Relaxed point defects in Ca3TeSe2 (P63/mmc)

Each is one defect in a periodic cell, named by the atoms that it adds and removes. Nearby atoms may have rearranged, and its site needn't be the most stable one. Unless it was free, the lattice is the bulk crystal's, which may come from another functional.

Se in place of one Ca atom (Ca41Se29Te14, charge -1, atomic moments summing to 0.6 μB), loosely relaxed in r2SCAN+rVV10:
84
Lattice="8.5308 7.3879 0 10.6635 -3.694 0 4.2654 0 -21.1819" pbc="T T T"
Se 14.553 -2.635 -20.35
Se 10.7 1.215 -19.51
Se 14.959 1.231 -19.509
Se 19.189 1.204 -19.509
Se 12.802 4.799 -19.454
Se 17.084 4.901 -19.503
Se 12.35 -2.533 -19.447
Se 6.682 1.25 -19.43
Ca 15.041 -1.201 -17.869
Ca 17.086 2.465 -17.853
Ca 10.716 6.071 -17.888
Ca 14.904 6.137 -17.914
Ca 12.832 2.429 -17.837
Ca 8.635 2.501 -17.8
Ca 10.535 -1.12 -17.743
Te 4.265 0.015 -15.942
Te 12.822 -0.027 -15.903
Te 17.1 0.012 -15.875
Te 14.958 3.695 -15.885
Te 19.228 3.7 -15.917
Te 8.493 0.025 -15.838
Te 10.707 3.692 -15.849
Ca 6.385 -1.236 -13.962
Ca 10.674 -1.234 -13.952
Ca 14.953 -1.228 -13.968
Ca 12.834 2.449 -13.955
Ca 17.088 2.476 -13.961
Ca 10.679 6.17 -13.967
Ca 8.551 2.48 -13.931
Se 12.814 -2.462 -12.288
Se 6.404 1.228 -12.281
Se 10.685 1.228 -12.279
Se 14.95 1.227 -12.282
Se 8.547 4.935 -12.276
Se 12.805 4.923 -12.286
Se 17.071 4.926 -12.282
Ca 4.273 -0.004 -10.598
Ca 8.541 -0.004 -10.599
Ca 12.811 -0.006 -10.598
Ca 6.407 3.69 -10.597
Ca 10.674 3.69 -10.598
Ca 14.938 3.687 -10.598
Ca 19.206 3.693 -10.598
Se 6.405 -1.241 -8.929
Se 10.67 -1.241 -8.926
Se 14.936 -1.239 -8.924
Se 8.538 2.455 -8.931
Se 12.804 2.451 -8.925
Se 17.066 2.454 -8.929
Se 10.669 6.149 -8.926
Ca 12.799 -2.476 -7.234
Ca 6.404 1.219 -7.239
Ca 10.664 1.214 -7.239
Ca 14.934 1.212 -7.23
Ca 8.526 4.915 -7.236
Ca 12.801 4.912 -7.239
Ca 17.062 4.906 -7.236
Te 4.271 -0.011 -5.322
Te 8.524 -0.032 -5.317
Te 12.781 -0.031 -5.305
Te 6.413 3.675 -5.311
Te 10.645 3.691 -5.324
Te 14.93 3.676 -5.319
Te 19.197 3.678 -5.319
Ca 6.398 1.205 -3.362
Ca 14.913 1.185 -3.371
Ca 10.625 1.258 -3.399
Ca 12.792 4.903 -3.37
Ca 8.551 -2.548 -3.316
Ca 2.125 1.147 -3.311
Ca 8.52 4.971 -3.278
Se 10.676 -1.172 -1.794
Se 6.43 -1.269 -1.704
Se 4.273 2.428 -1.703
Se 8.516 2.436 -1.7
Se 12.736 2.406 -1.728
Se 16.97 2.402 -1.728
Se 10.729 6.103 -1.716
Ca 14.829 3.568 -0.134
Ca 12.792 -0.071 -0.014
Ca 4.282 -0.049 -0.048
Ca 8.563 -0.01 -0.011
Ca 6.424 3.722 -0.017
Ca 10.626 3.733 -0.015

Te in place of one Ca atom (Ca41Se28Te15, charge -4), loosely relaxed in r2SCAN+rVV10:
84
Lattice="8.5308 7.3879 0 10.6635 -3.694 0 4.2654 0 -21.1819" pbc="T T T"
Ca 12.991 -0.33 -21.165
Ca 8.48 -0.059 -21.155
Ca 19.324 3.675 -21.162
Te 14.843 -2.897 -20.977
Se 10.723 1.212 -19.524
Se 14.989 1.162 -19.494
Se 19.226 1.229 -19.513
Se 16.97 4.871 -19.497
Se 12.799 4.646 -19.439
Se 12.218 -2.327 -19.071
Se 6.925 1.261 -19.137
Ca 14.918 -1.499 -18.173
Ca 21.424 2.53 -18.029
Ca 14.8 6.15 -17.99
Ca 12.846 2.314 -17.858
Ca 17.097 2.43 -17.89
Ca 10.317 -1.063 -17.724
Ca 8.773 2.615 -17.747
Te 4.257 -0.007 -15.874
Te 17.053 -0.001 -15.878
Te 14.95 3.698 -15.871
Te 12.781 -0.037 -15.835
Te 19.166 3.689 -15.825
Te 10.77 3.755 -15.79
Te 8.427 0.069 -15.702
Ca 14.938 -1.221 -14.009
Ca 12.83 2.44 -13.954
Ca 17.06 2.459 -13.967
Ca 10.646 6.201 -13.965
Ca 10.644 -1.228 -13.945
Ca 8.534 2.53 -13.933
Ca 14.888 6.141 -13.946
Se 12.8 -2.446 -12.252
Se 6.383 1.246 -12.25
Se 10.67 1.248 -12.235
Se 14.936 1.23 -12.246
Se 8.531 4.948 -12.23
Se 12.787 4.933 -12.245
Se 17.045 4.926 -12.238
Ca 4.262 0.016 -10.598
Ca 8.528 0.013 -10.605
Ca 12.799 0.007 -10.591
Ca 17.054 0.004 -10.595
Ca 10.667 3.708 -10.589
Ca 14.927 3.7 -10.596
Ca 19.194 3.713 -10.594
Se 6.407 -1.221 -8.943
Se 10.661 -1.227 -8.933
Se 14.931 -1.231 -8.932
Se 8.523 2.478 -8.943
Se 12.803 2.478 -8.935
Se 17.056 2.479 -8.932
Se 10.665 6.176 -8.932
Ca 12.8 -2.463 -7.215
Ca 8.537 -2.442 -7.205
Ca 6.399 1.231 -7.23
Ca 10.65 1.244 -7.248
Ca 14.932 1.229 -7.233
Ca 8.493 4.947 -7.25
Ca 12.847 4.955 -7.245
Te 8.521 0.011 -5.357
Te 12.781 -0.002 -5.403
Te 10.669 3.817 -5.447
Te 4.265 0.014 -5.31
Te 6.401 3.675 -5.332
Te 14.976 3.679 -5.328
Te 19.192 3.684 -5.32
Ca 10.679 1.563 -3.473
Ca 14.82 1.123 -3.339
Ca 6.429 1.191 -3.311
Ca 8.513 4.944 -3.253
Ca 12.903 4.872 -3.338
Ca 2.044 1.135 -3.187
Ca 8.67 -2.539 -3.124
Se 10.707 -0.778 -2.262
Se 16.895 2.245 -1.833
Se 10.812 5.957 -1.808
Se 6.446 -1.26 -1.683
Se 4.248 2.354 -1.699
Se 8.51 2.444 -1.711
Se 12.836 2.447 -1.67
Ca 12.592 -0.41 -0.018
Ca 10.644 3.641 -0.013
Ca 6.414 3.661 -0.004

Ca in place of one Se atom (Ca43Se27Te14, charge +2), loosely relaxed in r2SCAN+rVV10:
84
Lattice="8.5308 7.3879 0 10.6635 -3.694 0 4.2654 0 -21.1819" pbc="T T T"
Ca 4.25 0.007 -21.072
Ca 8.531 0.004 -21.149
Ca 12.793 -0.018 -21.074
Ca 17.066 -0.002 -21.148
Ca 10.66 3.694 -21.148
Ca 14.926 3.696 -21.074
Ca 19.207 3.696 -21.075
Se 12.793 -2.465 -19.453
Se 6.413 1.24 -19.516
Se 10.646 1.238 -19.514
Se 14.943 1.217 -19.488
Se 19.196 1.212 -19.51
Se 12.773 4.916 -19.485
Se 17.064 4.944 -19.489
Ca 10.655 -1.222 -17.784
Ca 14.939 -1.233 -17.785
Ca 8.53 2.461 -17.803
Ca 12.791 2.46 -17.793
Ca 17.066 2.461 -17.795
Ca 21.32 2.453 -17.782
Ca 14.927 6.16 -17.795
Te 4.266 -0.003 -15.871
Te 8.526 0.003 -15.867
Te 12.795 0.002 -15.872
Te 17.066 -0.002 -15.871
Te 10.658 3.69 -15.87
Te 14.93 3.693 -15.874
Te 19.191 3.694 -15.87
Ca 6.394 -1.233 -13.932
Ca 10.664 -1.229 -13.932
Ca 14.928 -1.232 -13.936
Ca 8.531 2.464 -13.928
Ca 12.796 2.466 -13.934
Ca 17.062 2.461 -13.933
Ca 10.662 6.156 -13.931
Se 12.798 -2.459 -12.259
Se 6.394 1.231 -12.259
Se 10.67 1.231 -12.253
Se 14.93 1.228 -12.261
Se 8.528 4.923 -12.253
Se 12.794 4.93 -12.254
Se 17.06 4.926 -12.255
Ca 4.259 0.016 -10.614
Ca 8.531 0.004 -10.624
Ca 12.813 -0.001 -10.614
Ca 6.39 3.682 -10.614
Ca 10.663 3.694 -10.627
Ca 14.927 3.693 -10.625
Ca 19.196 3.695 -10.625
Se 6.373 -1.211 -8.915
Se 10.694 -1.218 -8.914
Se 8.532 2.441 -8.899
Se 17.058 2.432 -8.916
Se 12.818 2.476 -8.9
Se 10.644 6.17 -8.901
Se 14.931 -1.23 -8.845
Ca 17.061 4.925 -7.391
Ca 12.771 -2.465 -7.267
Ca 6.419 1.212 -7.266
Ca 10.717 1.267 -7.313
Ca 14.942 1.259 -7.268
Ca 8.534 4.868 -7.311
Ca 12.741 4.955 -7.312
Te 8.708 -0.07 -5.402
Te 19.057 3.586 -5.403
Te 14.897 3.878 -5.397
Te 10.66 3.696 -5.283
Te 4.254 0.031 -5.182
Te 12.835 0.004 -5.185
Te 6.383 3.667 -5.182
Ca 4.27 2.464 -3.461
Ca 12.29 -2.757 -3.337
Ca 8.532 -2.467 -3.348
Ca 6.91 0.929 -3.345
Ca 10.723 1.264 -3.288
Ca 14.924 1.819 -3.345
Ca 8.53 4.854 -3.289
Ca 12.732 4.961 -3.285
Se 6.417 -1.289 -1.652
Se 17.103 2.496 -1.655
Se 10.611 -1.223 -1.649
Se 8.575 2.446 -1.626
Se 12.782 2.515 -1.624
Se 10.616 6.124 -1.622

Ca in place of one Se atom (Ca43Se27Te14, charge +4), loosely relaxed in r2SCAN+rVV10:
84
Lattice="8.5308 7.3879 0 10.6635 -3.694 0 4.2654 0 -21.1819" pbc="T T T"
Ca 12.771 -0.016 -21.051
Ca 19.224 3.68 -21.053
Ca 14.931 -3.659 -21.048
Ca 8.539 -0.201 -20.954
Ca 16.885 0.097 -20.955
Ca 14.933 3.694 -21.045
Ca 10.84 3.8 -20.956
Se 19.199 1.174 -19.551
Se 12.797 -2.464 -19.459
Se 6.451 1.261 -19.547
Se 10.616 1.259 -19.547
Se 14.861 1.258 -19.418
Se 17.076 4.852 -19.42
Se 12.857 4.972 -19.42
Ca 8.533 2.463 -17.759
Ca 10.677 -1.234 -17.729
Ca 14.921 -1.242 -17.731
Ca 17.062 2.437 -17.711
Ca 12.775 2.479 -17.712
Ca 21.322 2.474 -17.73
Ca 14.952 6.168 -17.709
Te 4.269 -0.001 -15.855
Te 8.544 0.008 -15.854
Te 12.791 0.008 -15.856
Te 17.065 -0.017 -15.859
Te 10.648 3.7 -15.856
Te 19.19 3.688 -15.853
Te 14.93 3.69 -15.845
Ca 6.399 -1.231 -13.906
Ca 10.665 -1.232 -13.906
Ca 14.926 -1.232 -13.911
Ca 8.53 2.463 -13.907
Ca 12.791 2.471 -13.905
Ca 17.06 2.454 -13.905
Ca 10.662 6.159 -13.906
Se 6.394 1.233 -12.252
Se 14.925 1.226 -12.253
Se 12.798 -2.46 -12.25
Se 10.666 1.23 -12.246
Se 8.526 4.922 -12.245
Se 12.792 4.934 -12.246
Se 17.06 4.925 -12.246
Ca 10.661 3.695 -10.651
Ca 4.261 0.02 -10.628
Ca 8.528 0.003 -10.643
Ca 12.81 -0.004 -10.628
Ca 17.045 -0.011 -10.629
Ca 14.925 3.692 -10.647
Ca 19.193 3.695 -10.643
Se 6.361 -1.215 -8.915
Se 10.691 -1.21 -8.917
Se 8.522 2.446 -8.904
Se 17.058 2.426 -8.918
Se 12.815 2.469 -8.907
Se 10.646 6.175 -8.909
Se 14.927 -1.23 -8.822
Ca 10.696 1.287 -7.363
Ca 8.559 4.876 -7.361
Ca 12.725 4.929 -7.365
Ca 17.056 4.926 -7.445
Ca 12.745 -2.472 -7.325
Ca 6.43 1.198 -7.326
Ca 14.939 1.279 -7.326
Te 8.752 -0.093 -5.427
Te 19.005 3.562 -5.426
Te 14.887 3.93 -5.423
Te 10.655 3.697 -5.27
Te 4.244 -0.004 -5.174
Te 12.805 0.023 -5.173
Te 6.419 3.679 -5.169
Ca 4.261 2.459 -3.744
Ca 12.223 -2.796 -3.435
Ca 6.968 0.911 -3.433
Ca 14.94 1.877 -3.438
Ca 8.529 -2.46 -3.346
Ca 10.706 1.283 -3.279
Ca 8.558 4.867 -3.279
Ca 12.732 4.933 -3.278
Se 6.381 -1.227 -1.651
Se 10.678 -1.214 -1.651
Se 17.076 2.445 -1.651
Se 12.821 2.443 -1.618
Se 8.511 2.455 -1.612
Se 10.671 6.186 -1.611

Ca in place of one Se atom (Ca43Se27Te14, charge +3, atomic moments summing to 0.2 μB), loosely relaxed in r2SCAN+rVV10:
84
Lattice="8.5308 7.3879 0 10.6635 -3.694 0 4.2654 0 -21.1819" pbc="T T T"
Ca 14.919 -3.674 -21.051
Ca 8.536 -0.09 -21.058
Ca 12.786 -0.019 -21.053
Ca 16.98 0.044 -21.057
Ca 10.744 3.745 -21.057
Ca 14.93 3.695 -21.052
Ca 19.216 3.693 -21.055
Se 6.431 1.249 -19.521
Se 10.635 1.248 -19.521
Se 19.196 1.196 -19.52
Se 17.069 4.911 -19.451
Se 12.796 -2.463 -19.442
Se 14.914 1.233 -19.448
Se 12.806 4.938 -19.448
Ca 10.664 -1.227 -17.751
Ca 14.933 -1.236 -17.752
Ca 8.532 2.462 -17.776
Ca 21.32 2.463 -17.75
Ca 12.786 2.468 -17.749
Ca 17.066 2.454 -17.748
Ca 14.937 6.164 -17.749
Te 4.267 -0.001 -15.86
Te 8.533 0.004 -15.854
Te 12.794 0.005 -15.86
Te 17.067 -0.009 -15.857
Te 10.655 3.695 -15.856
Te 14.928 3.693 -15.856
Te 19.191 3.691 -15.854
Ca 6.395 -1.232 -13.917
Ca 10.665 -1.231 -13.916
Ca 14.927 -1.232 -13.919
Ca 8.531 2.463 -13.913
Ca 12.795 2.468 -13.917
Ca 17.059 2.459 -13.917
Ca 10.662 6.159 -13.915
Se 12.798 -2.46 -12.253
Se 6.394 1.232 -12.253
Se 14.927 1.228 -12.255
Se 17.06 4.926 -12.25
Se 10.668 1.231 -12.248
Se 8.526 4.924 -12.249
Se 12.793 4.932 -12.249
Ca 4.261 0.018 -10.617
Ca 8.528 0.003 -10.629
Ca 12.809 -0.005 -10.617
Ca 17.049 -0.009 -10.618
Ca 10.661 3.695 -10.636
Ca 14.927 3.693 -10.631
Ca 19.194 3.697 -10.63
Se 6.368 -1.217 -8.914
Se 10.686 -1.214 -8.913
Se 8.524 2.45 -8.906
Se 17.061 2.434 -8.915
Se 12.812 2.466 -8.908
Se 10.652 6.171 -8.907
Se 14.929 -1.229 -8.835
Ca 17.058 4.927 -7.398
Ca 12.755 -2.47 -7.3
Ca 6.429 1.203 -7.301
Ca 10.689 1.28 -7.333
Ca 14.94 1.274 -7.299
Ca 8.556 4.884 -7.333
Ca 12.741 4.924 -7.333
Te 8.701 -0.068 -5.395
Te 19.052 3.59 -5.396
Te 14.898 3.876 -5.388
Te 10.655 3.697 -5.274
Te 4.252 -0.02 -5.205
Te 12.79 0.028 -5.199
Te 6.431 3.689 -5.199
Ca 4.266 2.461 -3.753
Ca 6.913 0.933 -3.35
Ca 14.935 1.82 -3.352
Ca 12.282 -2.761 -3.348
Ca 8.53 -2.463 -3.342
Ca 10.703 1.277 -3.278
Ca 8.552 4.869 -3.277
Ca 12.735 4.936 -3.278
Se 6.4 -1.264 -1.64
Se 10.635 -1.215 -1.639
Se 8.548 2.455 -1.606
Se 12.795 2.481 -1.609
Se 17.096 2.478 -1.641
Se 10.646 6.148 -1.604

Ca in place of one Se atom (Ca43Se27Te14, charge +1, atomic moments summing to 0.3 μB), relaxed in r2SCAN+rVV10:
84
Lattice="8.5308 7.3879 0 10.6635 -3.694 0 4.2654 0 -21.1819" pbc="T T T"
Ca 4.261 0.01 -21.083
Ca 12.8 -0.015 -21.082
Ca 14.938 3.683 -21.083
Ca 19.208 3.713 -21.087
Se 6.408 1.241 -19.494
Se 10.634 1.241 -19.533
Se 14.95 1.211 -19.476
Se 19.197 1.21 -19.523
Se 12.772 4.911 -19.486
Se 17.063 4.952 -19.486
Se 12.795 -2.462 -19.435
Ca 10.646 -1.211 -17.806
Ca 14.943 -1.227 -17.794
Ca 21.321 2.439 -17.806
Ca 8.536 2.462 -17.821
Ca 12.781 2.461 -17.823
Ca 17.07 2.458 -17.818
Ca 14.924 6.158 -17.814
Te 4.263 -0.004 -15.876
Te 8.52 0.002 -15.871
Te 12.793 0.004 -15.879
Te 17.072 0.004 -15.873
Te 10.663 3.686 -15.869
Te 14.928 3.691 -15.884
Te 19.192 3.695 -15.878
Ca 6.394 -1.232 -13.94
Ca 10.663 -1.228 -13.942
Ca 14.932 -1.229 -13.947
Ca 8.529 2.463 -13.94
Ca 12.799 2.465 -13.942
Ca 17.062 2.462 -13.94
Ca 10.663 6.155 -13.942
Se 12.8 -2.46 -12.264
Se 6.395 1.234 -12.26
Se 10.667 1.234 -12.26
Se 14.929 1.227 -12.261
Se 8.531 4.922 -12.258
Se 12.794 4.927 -12.259
Se 17.062 4.927 -12.258
Ca 4.261 0.01 -10.601
Ca 8.533 0.004 -10.609
Ca 12.806 0.001 -10.601
Ca 6.392 3.687 -10.601
Ca 10.666 3.695 -10.61
Ca 14.927 3.694 -10.611
Ca 19.198 3.693 -10.608
Se 6.379 -1.217 -8.907
Se 10.686 -1.222 -8.905
Se 14.923 -1.233 -8.86
Se 8.536 2.444 -8.902
Se 17.055 2.443 -8.912
Se 12.816 2.473 -8.896
Se 10.648 6.165 -8.897
Ca 10.714 1.263 -7.279
Ca 8.526 4.87 -7.281
Ca 17.059 4.927 -7.342
Ca 12.748 4.952 -7.276
Ca 12.774 -2.468 -7.23
Ca 6.414 1.218 -7.244
Ca 14.942 1.25 -7.237
Te 8.68 -0.047 -5.384
Te 19.061 3.592 -5.386
Te 14.899 3.847 -5.379
Te 10.654 3.699 -5.278
Te 4.263 0.017 -5.197
Te 12.825 -0.001 -5.192
Te 6.378 3.663 -5.235
Ca 8.528 -2.443 -3.353
Ca 4.253 2.456 -3.434
Ca 12.321 -2.768 -3.303
Ca 6.89 1.009 -3.305
Ca 10.733 1.253 -3.289
Ca 14.999 1.772 -3.303
Ca 8.474 4.837 -3.283
Ca 12.738 4.961 -3.284
Se 6.412 -1.264 -1.655
Se 10.587 -1.222 -1.647
Se 8.65 2.426 -1.61
Se 12.808 2.506 -1.63
Se 17.128 2.582 -1.634
Se 10.57 6.056 -1.618
Ca 6.387 3.694 -0.073
Ca 4.219 0.024 -0.032
Ca 12.806 -0.033 -0.011

Ca in place of one Te atom (Ca43Se28Te13, charge +2), loosely relaxed in r2SCAN+rVV10:
84
Lattice="8.5308 7.3879 0 10.6635 -3.694 0 4.2654 0 -21.1819" pbc="T T T"
Se 19.128 1.165 -19.568
Se 14.957 1.302 -19.578
Se 6.444 1.22 -19.538
Se 10.7 1.222 -19.493
Se 12.825 4.897 -19.546
Se 17.06 4.937 -19.49
Se 12.868 -2.504 -19.333
Ca 15.124 -1.043 -18.066
Ca 10.582 5.891 -18.084
Ca 10.631 -1.217 -17.868
Ca 8.554 2.42 -17.863
Ca 12.836 2.479 -17.885
Ca 17.06 2.482 -17.88
Ca 14.879 6.183 -17.849
Te 8.503 -0.011 -15.891
Te 12.889 -0.031 -15.888
Te 17.089 -0.017 -15.89
Te 19.28 3.606 -15.889
Te 10.717 3.694 -15.892
Te 14.947 3.715 -15.891
Ca 13.64 -2.963 -15.836
Ca 6.353 -1.211 -13.929
Ca 10.625 -1.215 -13.914
Ca 8.552 2.415 -13.92
Ca 12.836 2.477 -13.898
Ca 17.058 2.484 -13.901
Ca 15.142 -1.016 -13.703
Ca 10.565 5.861 -13.688
Se 12.88 -2.515 -12.478
Se 10.699 1.221 -12.286
Se 17.062 4.936 -12.287
Se 6.445 1.218 -12.24
Se 14.955 1.313 -12.192
Se 8.453 4.851 -12.204
Se 12.822 4.894 -12.234
Ca 4.286 -0.014 -10.571
Ca 12.801 -0.003 -10.561
Ca 19.19 3.686 -10.566
Ca 8.561 -0.009 -10.55
Ca 10.677 3.641 -10.509
Ca 6.412 3.677 -10.468
Ca 14.956 3.722 -10.509
Se 10.693 -1.253 -8.936
Se 14.918 -1.253 -8.925
Se 6.415 -1.22 -8.905
Se 8.55 2.439 -8.885
Se 12.813 2.446 -8.9
Se 17.084 2.467 -8.892
Se 10.673 6.153 -8.942
Ca 12.806 -2.479 -7.229
Ca 6.407 1.221 -7.218
Ca 10.683 1.212 -7.22
Ca 14.94 1.22 -7.224
Ca 8.552 4.921 -7.222
Ca 12.81 4.922 -7.228
Ca 17.077 4.923 -7.223
Te 4.276 -0.005 -5.298
Te 8.549 -0.011 -5.295
Te 12.81 -0.009 -5.295
Te 6.415 3.689 -5.296
Te 10.678 3.685 -5.3
Te 14.943 3.684 -5.303
Te 19.204 3.686 -5.296
Ca 8.539 -2.479 -3.364
Ca 2.141 1.221 -3.372
Ca 6.418 1.214 -3.374
Ca 10.676 1.224 -3.367
Ca 14.949 1.23 -3.37
Ca 8.547 4.92 -3.364
Ca 12.814 4.921 -3.374
Se 6.424 -1.248 -1.664
Se 10.656 -1.25 -1.674
Se 4.286 2.442 -1.709
Se 8.547 2.446 -1.695
Se 12.82 2.467 -1.701
Se 17.073 2.459 -1.659
Se 10.683 6.165 -1.69
Ca 12.812 -0.016 -0.12
Ca 6.414 3.647 -0.083
Ca 10.69 3.717 -0.084
Ca 4.295 -0.007 -0.045
Ca 8.537 -0.006 -0.036
Ca 14.931 3.692 -0.028
Ca 8.551 7.377 -0.03

Ca in place of one Te atom (Ca43Se28Te13, charge +4), loosely relaxed in r2SCAN+rVV10:
84
Lattice="8.5308 7.3879 0 10.6635 -3.694 0 4.2654 0 -21.1819" pbc="T T T"
Se 19.065 1.124 -19.596
Se 14.939 1.368 -19.631
Se 6.434 1.195 -19.49
Se 10.708 1.223 -19.492
Se 12.828 4.926 -19.503
Se 17.151 4.894 -19.548
Se 13.017 -2.593 -18.991
Ca 15.158 -0.898 -18.131
Ca 10.476 5.791 -18.121
Ca 15.075 6.062 -18.011
Ca 10.624 -1.19 -17.881
Ca 8.553 2.397 -17.882
Ca 12.839 2.502 -17.915
Ca 17.034 2.473 -17.915
Ca 13.389 -2.813 -15.896
Te 17.052 -0.084 -15.886
Te 8.46 -0.028 -15.889
Te 12.889 0.055 -15.885
Te 19.187 3.572 -15.882
Te 10.754 3.736 -15.89
Te 14.925 3.769 -15.887
Ca 10.626 -1.191 -13.894
Ca 8.553 2.398 -13.894
Ca 12.838 2.504 -13.859
Ca 17.032 2.47 -13.858
Ca 15.076 6.065 -13.766
Ca 10.477 5.797 -13.657
Ca 15.152 -0.903 -13.644
Se 13.008 -2.589 -12.764
Se 6.432 1.195 -12.286
Se 10.706 1.223 -12.284
Se 12.829 4.93 -12.276
Se 8.404 4.818 -12.18
Se 17.15 4.895 -12.23
Se 14.939 1.366 -12.146
Ca 4.302 -0.018 -10.567
Ca 8.573 0.002 -10.506
Ca 12.8 0.052 -10.505
Ca 10.675 3.643 -10.476
Ca 19.171 3.638 -10.488
Ca 6.397 3.664 -10.418
Ca 14.953 3.735 -10.444
Se 10.711 -1.259 -8.956
Se 10.684 6.159 -8.964
Se 14.898 -1.26 -8.948
Se 6.417 -1.207 -8.909
Se 8.55 2.439 -8.883
Se 12.809 2.462 -8.888
Se 17.075 2.455 -8.872
Ca 12.805 -2.478 -7.226
Ca 6.401 1.223 -7.212
Ca 10.681 1.212 -7.204
Ca 14.936 1.217 -7.203
Ca 8.557 4.92 -7.206
Ca 12.811 4.933 -7.215
Ca 17.079 4.926 -7.215
Te 4.272 0 -5.296
Te 8.541 -0.014 -5.299
Te 12.808 -0.014 -5.295
Te 6.416 3.687 -5.298
Te 10.682 3.69 -5.297
Te 14.945 3.69 -5.302
Te 19.202 3.693 -5.301
Ca 8.54 -2.481 -3.371
Ca 2.13 1.224 -3.383
Ca 6.415 1.213 -3.391
Ca 10.67 1.217 -3.393
Ca 14.952 1.226 -3.392
Ca 8.546 4.936 -3.382
Ca 12.818 4.927 -3.386
Se 4.283 2.439 -1.713
Se 8.544 2.464 -1.709
Se 12.808 2.455 -1.725
Se 10.683 6.182 -1.686
Se 6.445 -1.259 -1.638
Se 10.629 -1.26 -1.645
Se 17.082 2.465 -1.631
Ca 12.795 -0.031 -0.178
Ca 10.687 3.735 -0.152
Ca 4.308 0.002 -0.088
Ca 8.535 0.058 -0.093
Ca 6.407 3.643 -0.121
Ca 14.902 3.634 -0.111
Ca 8.566 7.371 -0.025

Ca in place of one Te atom (Ca43Se28Te13, charge +3, atomic moments summing to 0.2 μB), relaxed in r2SCAN+rVV10:
84
Lattice="8.5308 7.3879 0 10.6635 -3.694 0 4.2654 0 -21.1819" pbc="T T T"
Se 19.106 1.15 -19.582
Se 14.949 1.318 -19.601
Se 6.442 1.208 -19.518
Se 10.703 1.225 -19.497
Se 12.826 4.913 -19.528
Se 17.09 4.922 -19.513
Se 12.934 -2.545 -19.153
Ca 15.157 -0.982 -18.076
Ca 10.538 5.835 -18.091
Ca 10.611 -1.194 -17.877
Ca 8.555 2.415 -17.872
Ca 12.841 2.492 -17.904
Ca 17.039 2.474 -17.902
Ca 14.962 6.133 -17.909
Ca 13.439 -2.85 -15.901
Te 8.485 -0.01 -15.888
Te 12.885 0.029 -15.888
Te 17.085 -0.033 -15.886
Te 19.207 3.589 -15.887
Te 10.736 3.706 -15.89
Te 14.939 3.735 -15.89
Ca 6.43 -1.255 -13.868
Ca 10.614 -1.196 -13.898
Ca 8.556 2.415 -13.903
Ca 12.841 2.492 -13.872
Ca 17.038 2.472 -13.874
Ca 15.151 -0.988 -13.701
Ca 10.541 5.843 -13.687
Se 12.93 -2.542 -12.612
Se 6.441 1.208 -12.259
Se 10.703 1.224 -12.279
Se 17.088 4.922 -12.265
Se 14.949 1.316 -12.177
Se 8.445 4.847 -12.197
Se 12.827 4.913 -12.249
Ca 4.294 -0.013 -10.566
Ca 8.566 -0.005 -10.525
Ca 12.805 0.011 -10.54
Ca 10.677 3.645 -10.491
Ca 6.41 3.67 -10.451
Ca 14.956 3.722 -10.483
Ca 19.187 3.669 -10.538
Se 10.68 6.158 -8.95
Se 10.705 -1.257 -8.946
Se 14.914 -1.258 -8.933
Se 6.414 -1.218 -8.906
Se 8.551 2.439 -8.882
Se 12.814 2.448 -8.899
Se 17.085 2.461 -8.888
Ca 12.808 -2.479 -7.227
Ca 6.408 1.219 -7.214
Ca 10.686 1.212 -7.214
Ca 14.941 1.217 -7.218
Ca 8.556 4.92 -7.216
Ca 12.812 4.923 -7.223
Ca 17.081 4.923 -7.223
Te 4.278 -0.007 -5.296
Te 8.551 -0.017 -5.296
Te 12.812 -0.011 -5.294
Te 6.416 3.687 -5.296
Te 10.683 3.686 -5.298
Te 14.947 3.684 -5.303
Te 19.205 3.687 -5.296
Ca 8.541 -2.482 -3.367
Ca 2.139 1.22 -3.377
Ca 6.42 1.21 -3.38
Ca 10.676 1.22 -3.378
Ca 14.953 1.228 -3.379
Ca 8.549 4.923 -3.372
Ca 12.818 4.922 -3.377
Se 10.645 -1.257 -1.66
Se 4.286 2.44 -1.713
Se 8.549 2.449 -1.697
Se 12.819 2.462 -1.707
Se 10.681 6.17 -1.688
Se 6.438 -1.258 -1.647
Se 17.079 2.464 -1.644
Ca 4.3 -0.004 -0.07
Ca 8.539 0.015 -0.056
Ca 12.807 -0.025 -0.147
Ca 6.411 3.644 -0.105
Ca 10.689 3.722 -0.112
Ca 14.921 3.666 -0.058
Ca 8.559 7.375 -0.027
